Relaxed structures from a DFT study of one Cs atom on free-standing pristine monolayer 1T-TiS2

They can include metastable forms and reference structures, such as a clean host or a free molecule. Learned potentials proposed many of the starting structures, and made any amorphous part.

A slab (CsS32Ti16), relaxed in r2SCAN+rVV10:
49
Lattice="13.645 0 0 -6.8225 11.8169 0 0 0 17" pbc="T T F"
S 0.88 2.458 5.744
S 11.099 2.46 5.746
S 4.28 8.349 5.744
S 7.699 8.349 5.745
S -4.234 11.314 5.745
S 2.567 11.315 5.746
S 5.99 11.313 5.74
S 4.294 2.457 5.755
S 7.683 2.457 5.756
S -0.834 5.407 5.76
S 2.579 5.404 5.76
S 5.99 5.392 5.755
S 9.397 5.404 5.762
S -2.537 8.358 5.761
S 0.869 8.359 5.76
S -0.834 11.317 5.761
Ti -0.838 1.488 7.114
Ti 2.595 1.487 7.138
Ti 9.366 1.487 7.136
Ti 5.98 7.35 7.137
Ti -5.942 10.321 7.116
Ti 4.26 10.325 7.114
Ti 5.982 1.466 7.179
Ti -2.546 4.432 7.162
Ti 0.868 4.436 7.163
Ti 4.276 4.423 7.179
Ti 7.689 4.428 7.179
Ti -4.246 7.372 7.163
Ti -0.843 7.381 7.166
Ti 2.566 7.37 7.163
Ti -2.54 10.333 7.162
Ti 0.857 10.327 7.162
S 0.875 0.493 8.549
S 11.088 0.491 8.548
S 5.981 9.335 8.549
S 4.271 0.487 8.577
S 7.691 0.488 8.576
S -0.842 3.43 8.571
S 2.568 3.436 8.577
S 5.979 3.441 8.587
S 9.393 3.435 8.576
S -2.549 6.394 8.581
S 0.865 6.394 8.581
S 4.277 6.398 8.576
S 7.683 6.397 8.577
S -0.842 9.35 8.581
S -4.263 9.355 8.572
S 2.579 9.354 8.571
Cs 5.981 11.317 11.26

A slab (CsS32Ti16), relaxed in r2SCAN+rVV10:
49
Lattice="13.645 0 0 -6.8225 11.8169 0 0 0 17" pbc="T T F"
S 0.811 2.446 5.723
S 4.243 2.444 5.722
S 7.654 2.451 5.746
S 11.043 2.453 5.748
S -0.9 5.399 5.75
S 2.528 5.397 5.735
S 5.956 5.397 5.745
S 0.815 8.347 5.742
S 4.235 8.346 5.739
S 7.649 8.332 5.747
S -4.292 11.29 5.723
S -0.881 11.301 5.736
S 2.527 11.307 5.74
S 5.936 11.3 5.734
S 9.352 5.394 5.768
S -2.595 8.333 5.75
Ti 2.523 1.46 7.073
Ti 5.959 1.466 7.122
Ti 12.732 1.465 7.121
Ti 0.795 4.433 7.123
Ti 4.242 4.431 7.118
Ti 2.526 7.373 7.14
Ti -2.594 10.301 7.127
Ti 0.814 10.318 7.139
Ti 4.216 10.317 7.139
Ti 7.626 10.296 7.122
Ti 9.344 1.454 7.157
Ti 7.642 4.417 7.176
Ti 11.037 4.418 7.179
Ti -0.884 7.372 7.16
Ti 5.933 7.368 7.159
Ti 9.347 7.359 7.179
S 0.81 0.473 8.532
S 4.226 0.474 8.536
S 2.522 3.432 8.532
S 7.631 0.475 8.559
S 11.051 0.474 8.558
S -0.88 3.421 8.563
S 5.921 3.424 8.563
S 9.341 3.423 8.583
S -2.596 6.386 8.585
S 0.816 6.379 8.56
S 4.221 6.38 8.558
S 7.628 6.387 8.583
S -0.892 9.343 8.562
S 2.521 9.338 8.558
S 5.932 9.343 8.559
S -4.305 9.35 8.565
Cs 2.498 1.462 11.278

A slab (CsS32Ti16), relaxed in r2SCAN+rVV10:
49
Lattice="13.645 0 0 -6.8225 11.8169 0 0 0 17" pbc="T T F"
S 0.885 2.475 5.719
S 4.295 2.481 5.748
S 7.682 2.481 5.748
S 11.095 2.475 5.72
S -0.833 5.428 5.735
S 2.594 5.427 5.748
S 9.383 5.428 5.748
S -2.543 8.375 5.742
S 0.875 8.376 5.742
S 4.288 8.361 5.747
S 7.69 8.362 5.748
S -4.241 11.33 5.734
S -0.834 11.337 5.743
S 2.575 11.329 5.735
S 5.99 11.319 5.72
S 5.989 5.423 5.768
Ti -0.84 1.489 7.067
Ti 2.593 1.496 7.122
Ti 9.368 1.494 7.12
Ti -2.563 4.461 7.119
Ti 0.882 4.462 7.122
Ti -0.84 7.404 7.142
Ti -5.952 10.327 7.121
Ti 0.86 10.346 7.143
Ti 4.269 10.327 7.123
Ti -2.543 10.35 7.14
Ti 5.981 1.483 7.16
Ti 4.284 4.446 7.178
Ti 7.679 4.448 7.179
Ti -4.247 7.401 7.16
Ti 2.569 7.398 7.161
Ti 5.981 7.388 7.178
S 0.865 0.504 8.531
S 11.098 0.503 8.531
S -0.841 3.459 8.53
S 4.269 0.503 8.56
S 7.692 0.504 8.56
S 2.558 3.452 8.564
S 5.98 3.454 8.584
S 9.404 3.452 8.562
S -2.544 6.408 8.559
S 0.86 6.408 8.56
S 4.269 6.416 8.584
S 7.691 6.416 8.584
S -4.255 9.373 8.56
S -0.842 9.367 8.56
S 2.571 9.373 8.56
S 5.981 9.38 8.564
Cs -0.842 1.494 11.281
